Relaxed structures from a DFT study of Co(Me-amd)2 adsorbed on Co/Si-terminated CoSi(100)

They can include metastable forms and reference structures, such as a clean host or a free molecule. Learned potentials proposed many of the starting structures, and made any amorphous part.

A slab (C8Co65H18N4Si64), relaxed in rev-vdW-DF2 with the first 64 atoms held:
159
Lattice="12.4992 0 0 0 12.4992 0 0 0 25" pbc="T T F"
Co 0 2.219 6
Co 6.25 2.219 6
Co 3.125 5.344 6
Co 9.374 5.344 6
Co 0 8.469 6
Co 6.25 8.469 6
Co 3.125 11.594 6
Co 9.374 11.594 6
Si 0.983 0 6.055
Si 7.232 0 6.055
Si 4.107 3.125 6.055
Si 10.357 3.125 6.055
Si 0.983 6.25 6.055
Si 7.232 6.25 6.055
Si 4.107 9.374 6.055
Si 10.357 9.374 6.055
Si 4.687 0.58 6.874
Si 10.937 0.58 6.874
Co 2.468 1.562 6.929
Co 8.718 1.562 6.929
Si 1.562 3.704 6.874
Si 7.812 3.704 6.874
Co 5.593 4.687 6.929
Co 11.842 4.687 6.929
Si 4.687 6.829 6.874
Si 10.937 6.829 6.874
Co 2.468 7.812 6.929
Co 8.718 7.812 6.929
Si 1.562 9.954 6.874
Si 7.812 9.954 6.874
Co 5.593 10.937 6.929
Co 11.842 10.937 6.929
Co 4.687 2.468 8.21
Co 10.937 2.468 8.21
Co 1.562 5.593 8.21
Co 7.812 5.593 8.21
Co 4.687 8.718 8.21
Co 10.937 8.718 8.21
Co 1.562 11.842 8.21
Co 7.812 11.842 8.21
Si 0.58 1.562 8.264
Si 6.829 1.562 8.264
Si 3.704 4.687 8.264
Si 9.954 4.687 8.264
Si 0.58 7.812 8.264
Si 6.829 7.812 8.264
Si 3.704 10.937 8.264
Si 9.954 10.937 8.264
Co 5.344 0 9.139
Co 11.594 0 9.139
Si 3.125 0.983 9.084
Si 9.374 0.983 9.084
Co 2.219 3.125 9.139
Co 8.469 3.125 9.139
Si 0 4.107 9.084
Si 6.25 4.107 9.084
Co 5.344 6.25 9.139
Co 11.594 6.25 9.139
Si 3.125 7.232 9.084
Si 9.374 7.232 9.084
Co 2.219 9.374 9.139
Co 8.469 9.374 9.139
Si 0 10.357 9.084
Si 6.25 10.357 9.084
Co 0.023 2.222 10.429
Co 6.278 2.227 10.418
Co 3.142 5.338 10.424
Co 9.382 5.337 10.424
Co 0.004 8.471 10.425
Co 6.259 8.456 10.428
Co 3.138 11.606 10.426
Co 9.389 11.588 10.426
Si 0.986 0.013 10.504
Si 4.119 3.131 10.478
Si 10.361 3.12 10.498
Si 7.227 6.236 10.508
Si 0.981 6.252 10.472
Si 4.11 9.375 10.481
Si 10.351 9.374 10.498
Si 7.239 12.49 10.491
Si 4.709 0.565 11.287
Si 10.955 0.569 11.303
Co 8.755 1.522 11.306
Co 2.47 1.588 11.348
Si 1.578 3.7 11.328
Si 7.831 3.691 11.297
Co 11.854 4.668 11.3
Si 4.705 6.81 11.324
Si 10.931 6.822 11.3
Co 2.466 7.806 11.274
Co 8.722 7.773 11.322
Si 7.814 9.932 11.307
Si 1.561 9.962 11.298
Co 5.609 10.902 11.306
Co 11.859 10.914 11.318
Co 5.602 4.669 11.366
Co 4.742 2.458 12.565
Co 11.025 2.492 12.622
Co 1.604 5.623 12.578
Co 7.842 5.577 12.639
Co 4.715 8.733 12.596
Co 10.969 8.736 12.614
Co 1.611 11.875 12.624
Co 7.863 11.852 12.608
Si 6.868 1.56 12.813
Si 3.714 4.631 12.79
Si 0.6 7.816 12.832
Si 6.822 7.756 12.846
Si 0.652 1.561 12.898
Si 9.986 4.685 12.865
Si 3.746 10.916 12.854
Si 9.983 10.913 12.859
Si 3.247 0.91 13.434
Co 8.509 3.056 13.374
Si 0.074 4.113 13.441
Co 11.59 6.216 13.409
Si 3.156 7.229 13.386
Co 2.204 9.342 13.403
Co 8.436 9.306 13.414
Co 5.358 12.445 13.393
Co 11.6 12.458 13.408
Si 9.492 0.938 13.469
Si 9.457 7.184 13.488
Si 0.095 10.325 13.482
Si 6.338 10.312 13.479
Si 6.367 4.008 13.578
Co 5.295 6.141 13.552
Co 2.274 3.047 13.664
Co 3.92 4.641 15.307
H 5.794 1.722 15.37
N 5.787 3.817 15.391
N 5.315 6.068 15.486
N 2.568 3.23 15.624
H 4.697 8.067 15.624
N 2.273 5.356 16.04
H 0.665 6.724 15.956
H 3.511 1.402 16.071
C 6.051 2.538 16.062
H 2.27 7.449 16.148
C 1.693 4.197 16.151
C 5.651 4.941 16.204
H 7.121 2.448 16.313
C 5.176 7.309 16.256
H 12.454 2.962 16.389
C 1.646 6.597 16.449
H 1.783 1.439 16.462
C 2.71 2.038 16.468
H 6.178 7.683 16.527
H 12.167 4.705 16.637
C 0.384 3.887 16.799
H 5.442 2.432 16.969
H 4.581 7.169 17.173
H 2.952 2.316 17.511
H 1.504 6.628 17.544
C 6.154 4.994 17.615
H 7.174 5.42 17.616
H 0.511 3.757 17.889
H 6.205 4.001 18.07
H 5.525 5.632 18.247

A slab (C8Co65H18N4Si64, net moment 1.8 μB), relaxed in rev-vdW-DF2 with the first 64 atoms held:
159
Lattice="12.4992 0 0 0 12.4992 0 0 0 25" pbc="T T F"
Co 0 2.219 6
Co 6.25 2.219 6
Co 3.125 5.344 6
Co 9.374 5.344 6
Co 0 8.469 6
Co 6.25 8.469 6
Co 3.125 11.594 6
Co 9.374 11.594 6
Si 0.983 0 6.055
Si 7.232 0 6.055
Si 4.107 3.125 6.055
Si 10.357 3.125 6.055
Si 0.983 6.25 6.055
Si 7.232 6.25 6.055
Si 4.107 9.374 6.055
Si 10.357 9.374 6.055
Si 4.687 0.58 6.874
Si 10.937 0.58 6.874
Co 2.468 1.562 6.929
Co 8.718 1.562 6.929
Si 1.562 3.704 6.874
Si 7.812 3.704 6.874
Co 5.593 4.687 6.929
Co 11.842 4.687 6.929
Si 4.687 6.829 6.874
Si 10.937 6.829 6.874
Co 2.468 7.812 6.929
Co 8.718 7.812 6.929
Si 1.562 9.954 6.874
Si 7.812 9.954 6.874
Co 5.593 10.937 6.929
Co 11.842 10.937 6.929
Co 4.687 2.468 8.21
Co 10.937 2.468 8.21
Co 1.562 5.593 8.21
Co 7.812 5.593 8.21
Co 4.687 8.718 8.21
Co 10.937 8.718 8.21
Co 1.562 11.842 8.21
Co 7.812 11.842 8.21
Si 0.58 1.562 8.264
Si 6.829 1.562 8.264
Si 3.704 4.687 8.264
Si 9.954 4.687 8.264
Si 0.58 7.812 8.264
Si 6.829 7.812 8.264
Si 3.704 10.937 8.264
Si 9.954 10.937 8.264
Co 5.344 0 9.139
Co 11.594 0 9.139
Si 3.125 0.983 9.084
Si 9.374 0.983 9.084
Co 2.219 3.125 9.139
Co 8.469 3.125 9.139
Si 0 4.107 9.084
Si 6.25 4.107 9.084
Co 5.344 6.25 9.139
Co 11.594 6.25 9.139
Si 3.125 7.232 9.084
Si 9.374 7.232 9.084
Co 2.219 9.374 9.139
Co 8.469 9.374 9.139
Si 0 10.357 9.084
Si 6.25 10.357 9.084
Co 0 2.206 10.43
Co 6.259 2.222 10.426
Co 3.136 5.342 10.425
Co 9.384 5.357 10.426
Co 0.033 8.473 10.416
Co 6.266 8.468 10.424
Co 3.139 11.585 10.42
Co 9.387 11.582 10.433
Si 0.985 -0.001 10.481
Si 7.23 0.007 10.491
Si 4.103 3.131 10.492
Si 10.35 3.117 10.495
Si 0.986 6.246 10.496
Si 7.234 6.263 10.504
Si 4.115 9.369 10.497
Si 10.377 9.356 10.464
Si 4.684 0.582 11.28
Si 10.934 0.559 11.346
Co 2.474 1.537 11.298
Co 8.727 1.538 11.32
Si 1.559 3.69 11.3
Si 7.81 3.712 11.29
Co 11.852 4.648 11.31
Co 5.604 4.67 11.309
Si 4.698 6.825 11.306
Si 10.957 6.804 11.298
Co 2.498 7.781 11.311
Si 1.586 9.936 11.305
Si 7.812 9.94 11.308
Co 5.606 10.905 11.319
Co 11.877 10.933 11.336
Co 8.724 7.825 11.355
Co 4.724 2.506 12.609
Co 10.951 2.465 12.618
Co 1.608 5.601 12.614
Co 7.861 5.629 12.622
Co 4.76 8.745 12.624
Co 11.014 8.696 12.569
Si 10.012 10.832 12.645
Co 7.788 11.817 12.596
Co 1.606 11.855 12.593
Si 0.569 1.506 12.816
Si 6.856 1.567 12.846
Si 3.735 10.931 12.821
Si 3.729 4.669 12.864
Si 9.993 4.677 12.866
Si 0.636 7.786 12.862
Si 6.881 7.823 12.889
Si 3.216 0.943 13.443
Co 2.187 3.054 13.4
Co 8.441 3.123 13.384
Co 5.34 6.211 13.41
Co 11.607 6.187 13.403
Co 2.236 9.321 13.41
Co 5.323 12.485 13.351
Si 0.078 4.044 13.475
Si 6.333 4.088 13.466
Si 3.231 7.198 13.475
Si 9.491 7.175 13.471
Co 8.524 9.318 13.548
Si 0.122 10.281 13.486
Si 9.409 1.051 13.594
Si 6.32 10.319 13.588
Co 11.585 12.373 13.607
Co 9.253 11.519 14.571
H 4.15 10.251 15.443
N 11.723 0.397 15.505
N 8.536 9.794 15.462
N 6.236 10.183 15.452
N 9.436 0.691 15.641
H 10.526 9.143 15.589
H 1.202 12.241 15.613
H 7.366 0.883 15.809
H 1.012 1.473 15.951
C 0.556 0.478 16.106
C 7.374 10.029 16.135
C 10.695 0.875 16.172
C 4.969 10.351 16.168
C 9.681 9.309 16.266
C 8.26 1.122 16.404
H 8.251 2.208 16.592
H 4.889 11.345 16.641
H 9.437 8.349 16.754
H 4.84 9.568 16.929
H 9.996 10.036 17.035
H 0.534 0.253 17.184
H 10.303 2.645 17.288
H 8.191 0.589 17.369
C 10.817 1.682 17.434
C 7.361 10.076 17.638
H 11.857 1.893 17.693
H 7.231 9.06 18.049
H 8.306 10.468 18.031
H 6.542 10.697 18.014
H 10.333 1.184 18.288

A slab (C8Co65H18N4Si64), relaxed in rev-vdW-DF2 with the first 64 atoms held:
159
Lattice="12.4992 0 0 0 12.4992 0 0 0 25" pbc="T T F"
Co 0 2.219 6
Co 6.25 2.219 6
Co 3.125 5.344 6
Co 9.374 5.344 6
Co 0 8.469 6
Co 6.25 8.469 6
Co 3.125 11.594 6
Co 9.374 11.594 6
Si 0.983 0 6.055
Si 7.232 0 6.055
Si 4.107 3.125 6.055
Si 10.357 3.125 6.055
Si 0.983 6.25 6.055
Si 7.232 6.25 6.055
Si 4.107 9.374 6.055
Si 10.357 9.374 6.055
Si 4.687 0.58 6.874
Si 10.937 0.58 6.874
Co 2.468 1.562 6.929
Co 8.718 1.562 6.929
Si 1.562 3.704 6.874
Si 7.812 3.704 6.874
Co 5.593 4.687 6.929
Co 11.842 4.687 6.929
Si 4.687 6.829 6.874
Si 10.937 6.829 6.874
Co 2.468 7.812 6.929
Co 8.718 7.812 6.929
Si 1.562 9.954 6.874
Si 7.812 9.954 6.874
Co 5.593 10.937 6.929
Co 11.842 10.937 6.929
Co 4.687 2.468 8.21
Co 10.937 2.468 8.21
Co 1.562 5.593 8.21
Co 7.812 5.593 8.21
Co 4.687 8.718 8.21
Co 10.937 8.718 8.21
Co 1.562 11.842 8.21
Co 7.812 11.842 8.21
Si 0.58 1.562 8.264
Si 6.829 1.562 8.264
Si 3.704 4.687 8.264
Si 9.954 4.687 8.264
Si 0.58 7.812 8.264
Si 6.829 7.812 8.264
Si 3.704 10.937 8.264
Si 9.954 10.937 8.264
Co 5.344 0 9.139
Co 11.594 0 9.139
Si 3.125 0.983 9.084
Si 9.374 0.983 9.084
Co 2.219 3.125 9.139
Co 8.469 3.125 9.139
Si 0 4.107 9.084
Si 6.25 4.107 9.084
Co 5.344 6.25 9.139
Co 11.594 6.25 9.139
Si 3.125 7.232 9.084
Si 9.374 7.232 9.084
Co 2.219 9.374 9.139
Co 8.469 9.374 9.139
Si 0 10.357 9.084
Si 6.25 10.357 9.084
Co 0.003 2.221 10.423
Co 6.258 2.207 10.429
Co 9.388 5.338 10.425
Co 3.137 5.354 10.423
Co 0.023 8.473 10.428
Co 6.283 8.483 10.418
Co 3.152 11.592 10.435
Co 9.381 11.587 10.419
Si 0.985 0.001 10.471
Si 4.11 3.128 10.478
Si 10.351 3.127 10.495
Si 7.238 6.242 10.491
Si 0.985 6.264 10.5
Si 4.122 9.385 10.486
Si 10.362 9.371 10.496
Si 7.222 12.487 10.511
Si 4.702 0.572 11.334
Si 10.932 0.572 11.295
Co 8.721 1.525 11.317
Co 2.462 1.566 11.265
Si 1.558 3.717 11.296
Si 7.815 3.684 11.304
Co 5.609 4.652 11.309
Co 11.858 4.667 11.314
Si 4.711 6.81 11.284
Si 10.953 6.819 11.301
Co 2.471 7.835 11.339
Co 8.752 7.769 11.306
Si 1.583 9.949 11.33
Si 7.841 9.94 11.29
Co 11.856 10.919 11.298
Co 5.583 10.931 11.422
Co 4.712 2.492 12.596
Co 10.97 2.49 12.608
Co 1.607 5.627 12.621
Co 7.865 5.597 12.609
Co 4.747 8.684 12.565
Co 11.017 8.739 12.615
Co 7.829 11.823 12.625
Co 1.607 11.877 12.578
Si 6.828 1.539 12.844
Si 0.598 1.571 12.824
Si 3.74 4.667 12.848
Si 3.717 10.897 12.836
Si 9.987 4.665 12.86
Si 0.647 7.811 12.888
Si 6.878 7.776 12.852
Si 9.981 10.938 12.867
Si 3.126 1.012 13.39
Co 2.191 3.107 13.409
Co 8.445 3.059 13.414
Co 5.352 6.184 13.401
Co 11.598 6.21 13.408
Si 3.241 7.152 13.426
Co 8.513 9.3 13.365
Si 0.068 10.356 13.435
Co 11.592 12.465 13.403
Si 9.467 0.936 13.466
Si 0.087 4.081 13.483
Si 6.339 4.064 13.483
Si 9.493 7.183 13.47
Si 6.368 10.171 13.524
Co 2.266 9.278 13.647
Co 5.318 0.031 13.654
N 5.717 10.394 15.249
Co 3.772 11.021 15.216
C 6.094 11.812 15.415
N 4.913 0.004 15.556
N 2.594 9.464 15.584
H 8.197 11.581 15.761
H 0.271 0.18 15.906
H 7.608 0.742 15.962
H 1.762 1.126 15.993
H 3.758 7.766 16.01
H 5.818 8.448 16.017
N 2.056 11.551 15.974
H 3.873 1.74 16.105
C 1.628 10.331 16.123
C 7.356 12.184 16.13
H 5.638 1.886 16.205
C 6.133 9.46 16.308
C 1.28 0.212 16.361
C 4.791 1.203 16.376
C 2.911 8.316 16.44
H 0.038 8.919 16.386
H 7.23 9.449 16.422
H 2.058 7.618 16.498
H 12.083 10.615 16.707
C 0.386 9.871 16.812
H 7.248 12.018 17.218
H 5.665 9.727 17.269
H 4.753 0.923 17.443
H 1.178 0.276 17.458
H 3.177 8.646 17.461
H 0.572 9.72 17.89

A slab (C8Co65H18N4Si64, net moment 1.2 μB), relaxed in rev-vdW-DF2 with the first 64 atoms held:
159
Lattice="12.4992 0 0 0 12.4992 0 0 0 25" pbc="T T F"
Co 0 2.219 6
Co 6.25 2.219 6
Co 3.125 5.344 6
Co 9.374 5.344 6
Co 0 8.469 6
Co 6.25 8.469 6
Co 3.125 11.594 6
Co 9.374 11.594 6
Si 0.983 0 6.055
Si 7.232 0 6.055
Si 4.107 3.125 6.055
Si 10.357 3.125 6.055
Si 0.983 6.25 6.055
Si 7.232 6.25 6.055
Si 4.107 9.374 6.055
Si 10.357 9.374 6.055
Si 4.687 0.58 6.874
Si 10.937 0.58 6.874
Co 2.468 1.562 6.929
Co 8.718 1.562 6.929
Si 1.562 3.704 6.874
Si 7.812 3.704 6.874
Co 5.593 4.687 6.929
Co 11.842 4.687 6.929
Si 4.687 6.829 6.874
Si 10.937 6.829 6.874
Co 2.468 7.812 6.929
Co 8.718 7.812 6.929
Si 1.562 9.954 6.874
Si 7.812 9.954 6.874
Co 5.593 10.937 6.929
Co 11.842 10.937 6.929
Co 4.687 2.468 8.21
Co 10.937 2.468 8.21
Co 1.562 5.593 8.21
Co 7.812 5.593 8.21
Co 4.687 8.718 8.21
Co 10.937 8.718 8.21
Co 1.562 11.842 8.21
Co 7.812 11.842 8.21
Si 0.58 1.562 8.264
Si 6.829 1.562 8.264
Si 3.704 4.687 8.264
Si 9.954 4.687 8.264
Si 0.58 7.812 8.264
Si 6.829 7.812 8.264
Si 3.704 10.937 8.264
Si 9.954 10.937 8.264
Co 5.344 0 9.139
Co 11.594 0 9.139
Si 3.125 0.983 9.084
Si 9.374 0.983 9.084
Co 2.219 3.125 9.139
Co 8.469 3.125 9.139
Si 0 4.107 9.084
Si 6.25 4.107 9.084
Co 5.344 6.25 9.139
Co 11.594 6.25 9.139
Si 3.125 7.232 9.084
Si 9.374 7.232 9.084
Co 2.219 9.374 9.139
Co 8.469 9.374 9.139
Si 0 10.357 9.084
Si 6.25 10.357 9.084
Co 0.012 2.216 10.426
Co 6.263 2.213 10.42
Co 3.132 5.335 10.423
Co 9.379 5.341 10.425
Co 0.016 8.481 10.428
Co 6.26 8.463 10.424
Co 3.155 11.598 10.421
Co 9.392 11.596 10.424
Si 4.105 3.122 10.497
Si 10.356 3.131 10.477
Si 0.98 6.242 10.503
Si 7.224 6.248 10.496
Si 4.113 9.365 10.493
Si 10.36 9.391 10.501
Si 0.996 12.496 10.482
Si 7.238 12.494 10.496
Si 4.714 0.564 11.294
Si 10.945 0.568 11.33
Co 8.731 1.541 11.302
Co 2.486 1.561 11.336
Si 1.577 3.7 11.317
Si 7.806 3.695 11.302
Co 5.596 4.65 11.319
Co 11.851 4.666 11.312
Si 4.685 6.804 11.307
Si 10.933 6.84 11.28
Co 2.481 7.776 11.314
Co 8.727 7.792 11.303
Si 1.585 9.942 11.301
Si 7.827 9.946 11.299
Co 5.632 10.899 11.304
Co 11.845 10.953 11.347
Co 4.726 2.456 12.61
Co 10.957 2.503 12.588
Co 1.576 5.573 12.624
Co 7.841 5.615 12.612
Co 4.735 8.72 12.611
Co 10.986 8.755 12.615
Co 1.634 11.845 12.578
Co 7.895 11.867 12.626
Si 0.545 1.579 12.702
Si 9.969 4.687 12.808
Si 3.759 10.899 12.82
Si 6.86 1.558 12.854
Si 3.701 4.627 12.888
Si 0.631 7.782 12.877
Si 6.859 7.791 12.86
Si 10.028 10.942 12.903
Co 11.567 6.238 13.349
Si 9.45 0.975 13.443
Co 8.461 3.086 13.409
Co 5.32 6.183 13.408
Si 9.46 7.207 13.448
Co 2.234 9.31 13.416
Co 8.475 9.337 13.396
Si 0.125 10.272 13.439
Co 5.379 12.425 13.39
Si 3.269 0.84 13.485
Co 2.156 3.021 13.535
Si 6.333 4.06 13.479
Si 3.207 7.166 13.48
Si 6.365 10.307 13.468
Si 0.035 4.093 13.598
Co 11.656 12.416 13.623
Co 1.388 1.07 14.736
H 10.504 4.83 15.436
N 12.058 0.308 15.498
N 1.991 2.91 15.488
N 12.386 3.923 15.463
H 4.052 2.532 15.6
H 2.577 10.186 15.632
H 10.641 1.816 15.816
N 1.571 12.008 15.978
C 0.297 11.807 16.149
C 0.916 3.422 16.152
C 11.248 4.51 16.177
C 11.053 0.95 16.348
C 3.241 2.82 16.275
H 3.571 11.501 16.301
C 2.575 11.039 16.353
H 10.214 0.267 16.578
H 11.115 10.562 16.619
H 3.493 3.799 16.717
H 11.554 5.396 16.757
H 0.197 9.759 16.79
H 10.764 3.787 16.851
C 12.156 10.705 16.939
H 3.173 2.064 17.075
H 11.499 1.286 17.303
H 2.409 10.631 17.363
C 0.933 3.479 17.654
H 1.518 4.353 17.99
H 12.164 10.932 18.019
H 1.412 2.585 18.072
H 12.428 3.569 18.076

A slab (C8Co65H18N4Si64, net moment 1.5 μB), relaxed in rev-vdW-DF2 with the first 64 atoms held:
159
Lattice="12.4992 0 0 0 12.4992 0 0 0 25" pbc="T T F"
Co 0 2.219 6
Co 6.25 2.219 6
Co 3.125 5.344 6
Co 9.374 5.344 6
Co 0 8.469 6
Co 6.25 8.469 6
Co 3.125 11.594 6
Co 9.374 11.594 6
Si 0.983 0 6.055
Si 7.232 0 6.055
Si 4.107 3.125 6.055
Si 10.357 3.125 6.055
Si 0.983 6.25 6.055
Si 7.232 6.25 6.055
Si 4.107 9.374 6.055
Si 10.357 9.374 6.055
Si 4.687 0.58 6.874
Si 10.937 0.58 6.874
Co 2.468 1.562 6.929
Co 8.718 1.562 6.929
Si 1.562 3.704 6.874
Si 7.812 3.704 6.874
Co 5.593 4.687 6.929
Co 11.842 4.687 6.929
Si 4.687 6.829 6.874
Si 10.937 6.829 6.874
Co 2.468 7.812 6.929
Co 8.718 7.812 6.929
Si 1.562 9.954 6.874
Si 7.812 9.954 6.874
Co 5.593 10.937 6.929
Co 11.842 10.937 6.929
Co 4.687 2.468 8.21
Co 10.937 2.468 8.21
Co 1.562 5.593 8.21
Co 7.812 5.593 8.21
Co 4.687 8.718 8.21
Co 10.937 8.718 8.21
Co 1.562 11.842 8.21
Co 7.812 11.842 8.21
Si 0.58 1.562 8.264
Si 6.829 1.562 8.264
Si 3.704 4.687 8.264
Si 9.954 4.687 8.264
Si 0.58 7.812 8.264
Si 6.829 7.812 8.264
Si 3.704 10.937 8.264
Si 9.954 10.937 8.264
Co 5.344 0 9.139
Co 11.594 0 9.139
Si 3.125 0.983 9.084
Si 9.374 0.983 9.084
Co 2.219 3.125 9.139
Co 8.469 3.125 9.139
Si 0 4.107 9.084
Si 6.25 4.107 9.084
Co 5.344 6.25 9.139
Co 11.594 6.25 9.139
Si 3.125 7.232 9.084
Si 9.374 7.232 9.084
Co 2.219 9.374 9.139
Co 8.469 9.374 9.139
Si 0 10.357 9.084
Si 6.25 10.357 9.084
Co 6.26 2.224 10.425
Co 12.498 2.204 10.434
Co 3.135 5.341 10.425
Co 9.385 5.356 10.427
Co 0.03 8.475 10.417
Co 6.266 8.468 10.423
Co 3.14 11.585 10.419
Co 9.395 11.585 10.431
Si 0.984 0 10.479
Si 7.23 0.004 10.489
Si 4.104 3.133 10.491
Si 10.353 3.12 10.494
Si 0.986 6.246 10.495
Si 7.234 6.263 10.504
Si 4.116 9.368 10.495
Si 10.374 9.364 10.47
Si 4.687 0.583 11.277
Co 2.473 1.537 11.295
Co 8.723 1.545 11.312
Si 1.558 3.69 11.3
Si 7.809 3.714 11.297
Co 5.603 4.671 11.31
Co 11.852 4.654 11.309
Si 4.698 6.824 11.304
Si 10.955 6.81 11.298
Co 2.497 7.78 11.309
Si 1.586 9.936 11.301
Si 7.816 9.94 11.305
Co 5.606 10.905 11.318
Co 11.87 10.938 11.341
Si 10.938 0.559 11.355
Co 8.725 7.828 11.351
Co 4.726 2.508 12.606
Co 10.95 2.47 12.621
Co 1.608 5.6 12.614
Co 7.859 5.633 12.622
Co 4.759 8.743 12.62
Co 11.013 8.706 12.576
Co 7.792 11.804 12.588
Co 1.606 11.853 12.586
Si 10.024 10.848 12.693
Si 0.565 1.499 12.819
Si 3.736 10.93 12.815
Si 6.853 1.568 12.85
Si 3.728 4.668 12.867
Si 9.988 4.68 12.862
Si 0.635 7.783 12.858
Si 6.883 7.83 12.887
Co 5.324 12.484 13.349
Si 3.222 0.942 13.429
Co 2.182 3.052 13.4
Co 8.436 3.128 13.408
Co 5.34 6.214 13.409
Co 11.601 6.192 13.404
Co 2.238 9.319 13.405
Si 9.366 1.043 13.505
Si 0.076 4.048 13.47
Si 6.332 4.095 13.473
Si 3.232 7.197 13.472
Si 9.484 7.186 13.468
Si 0.128 10.269 13.479
Co 8.516 9.337 13.551
Si 6.317 10.321 13.592
Co 11.618 12.351 13.665
Co 9.24 11.625 14.605
N 6.207 10.144 15.448
H 4.124 10.276 15.416
N 8.504 9.757 15.465
H 1.444 12.218 15.502
N 11.919 0.226 15.568
H 10.515 9.176 15.584
H 1.163 1.441 15.809
C 0.787 0.421 16.033
C 7.337 9.93 16.134
N 9.695 0.089 16.174
C 4.934 10.287 16.157
C 9.655 9.27 16.256
C 10.939 0.517 16.427
H 7.636 0.188 16.514
H 9.441 8.276 16.684
H 4.876 11.238 16.713
H 8.469 1.713 16.837
H 4.767 9.446 16.846
C 8.561 0.615 16.929
H 0.892 0.239 17.114
H 9.932 9.972 17.059
H 12.022 2.053 17.492
C 7.299 9.848 17.634
C 11.225 1.322 17.674
H 7.188 8.795 17.947
H 8.608 0.353 18.001
H 10.334 1.868 18.003
H 8.229 10.223 18.075
H 6.461 10.413 18.052
H 11.545 0.675 18.507
